Relaxed structures from a DFT study of one Al atom on free-standing graphene with a six-atom hole (one ring) whose 6 rim atoms each carry one H

They can include metastable forms and reference structures, such as a clean host or a free molecule. Learned potentials proposed many of the starting structures, and made any amorphous part.

A slab (AlC66H6, net moment 1 μB), relaxed in r2SCAN+rVV10:
73
Lattice="14.7285 0 0 -7.3642 12.7552 0 0 0 14" pbc="T T F"
H -0.032 1.858 5.848
H 1.62 0.903 5.851
C 2.469 2.852 6.243
C 1.234 3.565 6.246
C 2.466 1.428 6.273
C 0.002 2.849 6.281
C 3.682 0.709 6.4
C 4.908 2.837 6.441
C -1.229 3.544 6.41
C 3.693 3.555 6.375
C 1.231 4.976 6.379
C 3.686 4.969 6.424
C 0.001 5.67 6.446
C 2.459 5.677 6.426
C 6.134 0.702 6.513
C 4.901 1.411 6.462
C 7.358 1.412 6.532
C 12.225 1.443 6.529
C 7.36 2.834 6.526
C 9.812 2.833 6.535
C 12.258 2.833 6.475
C 6.133 3.542 6.494
C 8.581 3.542 6.536
C 11.034 3.546 6.511
C -1.231 4.951 6.469
C 6.136 4.958 6.509
C 8.584 4.958 6.54
C 11.04 4.962 6.522
C -2.461 5.664 6.518
C 4.909 5.671 6.493
C 7.361 5.663 6.541
C 9.814 5.669 6.541
C -2.458 7.08 6.534
C 0 7.084 6.498
C 2.455 7.088 6.496
C 4.906 7.083 6.541
C -3.681 7.787 6.549
C -1.227 7.792 6.527
C 1.225 7.794 6.512
C 3.679 7.791 6.542
C -3.677 9.206 6.544
C -1.224 9.203 6.536
C 1.222 9.207 6.545
C -2.454 9.915 6.53
C 0 9.914 6.541
C -4.865 11.309 6.51
C -2.448 11.33 6.503
C 0.001 11.335 6.542
H -5.793 11.856 6.526
C -3.677 12.033 6.462
C -1.224 12.043 6.518
C 8.583 0.707 6.552
C 11.045 0.721 6.569
H 13.164 0.914 6.554
C 9.81 1.42 6.551
C 7.362 7.082 6.569
C 9.818 7.079 6.555
C 6.135 7.787 6.582
C 8.589 7.786 6.576
C 3.674 9.207 6.585
C 6.144 9.2 6.631
C 8.579 9.201 6.601
C -4.9 9.926 6.558
C 2.451 9.917 6.573
C 4.894 9.922 6.632
C 2.447 11.332 6.582
C 1.22 12.043 6.559
C 3.677 12.031 6.608
C 7.363 9.861 6.651
H 7.365 10.936 6.702
C 4.857 11.308 6.652
H 5.787 11.847 6.695
Al 1.217 2.118 8.152

A slab (AlC66H6), relaxed in r2SCAN+rVV10:
73
Lattice="14.7285 0 0 -7.3642 12.7552 0 0 0 14" pbc="T T F"
H 7.362 10.939 5.825
C 4.858 11.307 5.837
H 5.789 11.845 5.791
C 8.587 0.707 5.945
C 11.044 0.72 5.926
H 13.159 0.909 5.942
C 9.81 1.419 5.945
C 6.14 4.959 5.945
C 8.586 4.959 5.943
C 4.912 5.671 5.945
C 7.362 5.666 5.929
C 9.812 5.672 5.947
C 4.908 7.082 5.913
C 7.362 7.083 5.906
C 9.818 7.082 5.932
C -3.684 7.792 5.941
C 3.679 7.791 5.916
C 6.135 7.788 5.888
C 8.588 7.788 5.907
C -3.678 9.208 5.938
C 1.224 9.207 5.941
C 3.675 9.208 5.894
C 6.145 9.201 5.856
C 8.58 9.203 5.889
C -4.9 9.924 5.921
C 2.452 9.918 5.912
C 4.894 9.923 5.854
C 7.361 9.863 5.851
C -4.861 11.308 5.947
C 2.448 11.332 5.913
H -5.792 11.847 5.943
C 1.221 12.045 5.939
C 3.677 12.031 5.886
C 3.682 0.719 6.016
C 6.14 0.706 5.973
C 4.914 1.42 5.997
C 7.362 1.416 5.959
C 12.223 1.442 5.963
C 4.914 2.836 5.993
C 7.363 2.836 5.956
C 9.812 2.835 5.958
C 12.252 2.831 6.012
C 3.693 3.55 6.016
C 6.14 3.546 5.964
C 8.584 3.546 5.951
C 11.031 3.55 5.981
C -1.241 4.965 6.021
C 1.241 4.966 6.028
C 3.689 4.965 5.981
C 11.036 4.965 5.971
C -2.47 5.674 5.979
C -0.001 5.678 6.022
C 2.466 5.675 5.981
C -2.46 7.087 5.962
C 0 7.089 5.985
C 2.459 7.087 5.95
C -1.229 7.796 5.969
C 1.227 7.797 5.959
C -1.225 9.207 5.958
C -2.455 9.918 5.954
C -0.001 9.917 5.952
C -2.448 11.333 5.967
C 0 11.336 5.953
C -3.68 12.032 5.978
C -1.225 12.045 5.968
H 1.567 0.907 6.072
C 2.501 1.442 6.063
C 2.476 2.831 6.069
C -1.239 3.548 6.067
C 1.237 3.551 6.092
C -0.003 2.884 6.253
H -0.003 1.814 6.36
Al 0.022 4.035 8.209

A slab (AlC66H6), relaxed in r2SCAN+rVV10:
73
Lattice="14.7285 0 0 -7.3642 12.7552 0 0 0 14" pbc="T T F"
H 7.405 10.938 5.857
H 5.767 11.882 5.854
C 6.145 9.217 6.197
C 4.907 9.932 6.197
C 7.376 9.927 6.238
C 4.906 11.352 6.236
C 6.145 7.807 6.33
C 3.686 9.226 6.332
C 11.057 0.75 6.433
C 4.922 5.694 6.447
C 7.379 5.699 6.449
C 2.468 7.111 6.449
C 4.919 7.105 6.377
C 7.378 7.112 6.398
C 3.692 7.814 6.378
C 8.608 7.83 6.421
C 8.605 9.241 6.364
C 2.468 9.946 6.401
C -4.881 9.952 6.432
C 2.475 11.371 6.423
C 3.698 12.074 6.365
C 6.159 0.74 6.514
C 8.604 0.74 6.477
H 13.171 0.929 6.519
C 7.378 1.449 6.498
C 4.931 1.452 6.536
C 9.826 1.452 6.466
C 12.243 1.475 6.49
C 4.928 2.866 6.525
C 7.38 2.868 6.495
C 9.833 2.867 6.49
C 12.278 2.858 6.527
C 3.704 3.577 6.537
C 6.155 3.577 6.497
C 8.603 3.579 6.491
C 11.055 3.578 6.507
C -1.21 4.998 6.537
C 1.244 4.997 6.538
C 3.7 4.992 6.495
C 6.153 4.989 6.463
C 8.606 4.992 6.48
C 11.06 4.996 6.508
C -2.441 5.705 6.515
C 0.016 5.702 6.527
C 2.471 5.701 6.496
C 9.835 5.703 6.488
C -2.436 7.115 6.499
C 0.018 7.12 6.5
C 9.838 7.119 6.471
C -3.663 7.823 6.477
C -1.208 7.826 6.498
C 1.241 7.824 6.466
C -3.657 9.237 6.467
C -1.204 9.241 6.494
C 1.245 9.241 6.453
C -2.435 9.95 6.492
C 0.018 9.95 6.484
C -4.846 11.341 6.488
C -2.431 11.364 6.508
C 0.02 11.37 6.49
H -5.783 11.873 6.515
C -3.666 12.064 6.526
C -1.205 12.077 6.509
C 1.244 12.081 6.473
C 3.702 0.753 6.562
H 1.59 0.938 6.646
C 2.521 1.477 6.604
H 0.015 1.847 6.646
C 0.017 2.923 6.605
C 2.485 2.862 6.584
C -1.201 3.583 6.564
C 1.234 3.584 6.584
Al 6.124 10.605 8.146

A slab (AlC66H6, net moment 1 μB), relaxed in r2SCAN+rVV10:
73
Lattice="14.7285 0 0 -7.3642 12.7552 0 0 0 14" pbc="T T F"
H 1.59 0.971 5.844
H -5.776 11.821 5.862
C 3.703 0.728 6.23
C -3.661 12.058 6.23
C 2.467 1.437 6.271
C -4.893 11.346 6.264
C -2.438 11.348 6.348
C 6.147 0.723 6.385
C 4.925 1.437 6.351
C 7.367 1.432 6.442
C 4.912 2.848 6.416
C 2.456 2.851 6.394
C 3.674 3.556 6.445
C -3.689 9.23 6.439
C 8.584 9.214 6.444
C -4.907 9.936 6.387
C -2.451 9.938 6.411
C 0.004 11.354 6.439
C -1.216 12.062 6.383
C 8.589 0.723 6.474
C 11.042 0.736 6.539
C 9.814 1.436 6.508
H 0.012 1.828 6.543
C 12.259 2.845 6.541
C 0 2.905 6.503
C 7.364 2.851 6.462
C 9.816 2.85 6.507
C -1.215 3.566 6.522
C 1.221 3.572 6.453
C 6.136 3.557 6.458
C 8.586 3.56 6.489
C 11.039 3.561 6.521
C -1.228 4.985 6.506
C 1.226 4.987 6.479
C 3.677 4.977 6.486
C 6.136 4.973 6.488
C 8.588 4.971 6.494
C 11.042 4.979 6.509
C -2.458 5.69 6.506
C -0.002 5.69 6.496
C 2.455 5.691 6.487
C 4.904 5.683 6.495
C 7.36 5.676 6.494
C 9.819 5.681 6.498
C -2.46 7.103 6.494
C -0.004 7.11 6.495
C 2.455 7.105 6.498
C 4.906 7.095 6.505
C 7.362 7.097 6.493
C 9.819 7.096 6.483
C -3.687 7.809 6.482
C -1.227 7.813 6.485
C 1.224 7.815 6.493
C 3.678 7.807 6.507
C 6.137 7.801 6.502
C 8.591 7.799 6.473
C -1.227 9.229 6.454
C 1.223 9.227 6.486
C 3.675 9.225 6.517
C 6.149 9.219 6.515
C 0 9.935 6.458
C 2.453 9.936 6.503
C 4.896 9.941 6.535
C 7.364 9.88 6.493
H 7.375 10.957 6.528
C 2.45 11.35 6.505
C 3.678 12.05 6.538
C 1.225 12.063 6.473
H 13.156 0.926 6.586
C 12.224 1.462 6.559
C 4.86 11.324 6.557
H 5.793 11.861 6.586
Al 2.468 0.033 8.156

A slab (AlC66H6, net moment 1 μB), relaxed in r2SCAN+rVV10:
73
Lattice="14.7285 0 0 -7.3642 12.7552 0 0 0 14" pbc="T T F"
Al 13.498 2.118 5.839
C 7.345 9.834 7.325
H 7.344 10.909 7.27
C -4.877 11.281 7.335
H -5.807 11.82 7.29
C 3.663 0.694 7.425
C 6.125 0.679 7.44
H 1.545 0.887 7.447
C 4.899 1.392 7.443
C 4.891 7.052 7.432
C 7.347 7.055 7.419
C 3.66 7.76 7.437
C 6.119 7.759 7.407
C 8.573 7.76 7.407
C -3.695 9.18 7.406
C 3.657 9.179 7.437
C 6.13 9.174 7.375
C 8.565 9.173 7.352
C -4.915 9.894 7.354
C -2.471 9.89 7.419
C 4.879 9.899 7.415
C -2.467 11.304 7.409
C -0.021 11.307 7.45
H 5.771 11.83 7.433
C -3.698 12.003 7.382
C -1.241 12.015 7.433
C 8.574 0.675 7.478
C 2.483 1.415 7.471
C 7.349 1.385 7.46
C 9.806 1.383 7.531
C 2.451 2.806 7.527
C 4.896 2.806 7.46
C 7.348 2.807 7.468
C 3.674 3.519 7.488
C 6.127 3.515 7.458
C 8.574 3.516 7.501
C 1.211 4.923 7.536
C 3.669 4.935 7.475
C 6.124 4.931 7.453
C 8.572 4.931 7.486
C 2.44 5.636 7.481
C 4.894 5.642 7.451
C 7.347 5.636 7.45
C 9.799 5.644 7.504
C -2.475 7.06 7.503
C -0.02 7.056 7.502
C 2.438 7.052 7.46
C 9.803 7.056 7.453
C -3.7 7.763 7.452
C -1.245 7.766 7.486
C 1.207 7.764 7.468
C -1.242 9.179 7.45
C 1.204 9.176 7.456
C -0.02 9.886 7.452
C 2.433 9.888 7.455
C 2.427 11.303 7.482
C 4.844 11.282 7.459
C 1.204 12.015 7.472
C 3.656 12.005 7.519
C 11.026 0.682 7.591
C 9.8 2.81 7.556
C 1.21 3.516 7.597
C 11.015 3.526 7.626
C -1.25 4.947 7.628
C 11.022 4.941 7.578
C -2.479 5.649 7.577
C -0.021 5.642 7.559
C 12.239 1.4 7.728
C -0.021 2.821 7.73
C 12.24 2.823 7.758
C -1.253 3.536 7.762
H 13.09 0.87 8.134
H 0.014 1.829 8.161

A slab (C66H6), relaxed in r2SCAN+rVV10:
72
Lattice="14.7285 0 0 -7.3642 12.7552 0 0 0 14" pbc="T T F"
C 3.685 0.721 6.981
C 6.141 0.706 7.003
C 8.584 0.706 7.014
C 11.04 0.72 7.017
H 1.572 0.907 6.951
H 13.153 0.906 7.005
C 2.503 1.445 6.968
C 4.913 1.42 6.994
C 7.362 1.413 7.01
C 9.811 1.42 7.014
C 12.221 1.445 7.006
H -0.002 1.815 6.962
C 2.467 2.83 6.978
C 4.91 2.834 6.999
C 7.362 2.837 7.011
C 9.815 2.834 7.011
C 12.258 2.83 6.999
C -0.002 2.892 6.975
C 3.687 3.545 6.994
C 6.14 3.544 7.009
C 8.584 3.544 7.013
C 11.037 3.544 7.005
C -1.22 3.552 6.989
C 1.216 3.552 6.98
C -1.229 4.966 6.998
C 1.225 4.966 6.995
C 3.682 4.964 7.005
C 6.138 4.957 7.015
C 8.586 4.957 7.014
C 11.042 4.964 7.007
C -2.461 5.672 7.005
C -0.002 5.67 7
C 2.456 5.672 7.005
C 4.906 5.668 7.015
C 7.362 5.661 7.018
C 9.819 5.668 7.012
C -2.459 7.083 7.009
C -0.002 7.09 7.009
C 2.454 7.083 7.015
C 4.904 7.08 7.022
C 7.362 7.082 7.022
C 9.82 7.08 7.013
C -3.682 7.788 7.011
C -1.226 7.795 7.009
C 1.222 7.795 7.014
C 3.678 7.788 7.022
C 6.135 7.785 7.026
C 8.589 7.786 7.018
C -3.678 9.207 7.008
C -1.224 9.207 7.01
C 1.22 9.207 7.018
C 3.673 9.207 7.028
C 6.144 9.199 7.033
C 8.58 9.199 7.018
C -4.898 9.922 7.006
C -2.455 9.918 7.005
C -0.002 9.915 7.013
C 2.45 9.918 7.024
C 4.893 9.922 7.035
C 7.362 9.86 7.031
H 7.362 10.936 7.037
C -4.861 11.307 6.992
C -2.451 11.332 6.999
C -0.002 11.338 7.012
C 2.447 11.332 7.022
C 4.857 11.307 7.038
H -5.793 11.845 6.986
H 5.789 11.845 7.049
C -3.68 12.031 6.988
C -1.224 12.046 7.004
C 1.219 12.046 7.016
C 3.675 12.031 7.027
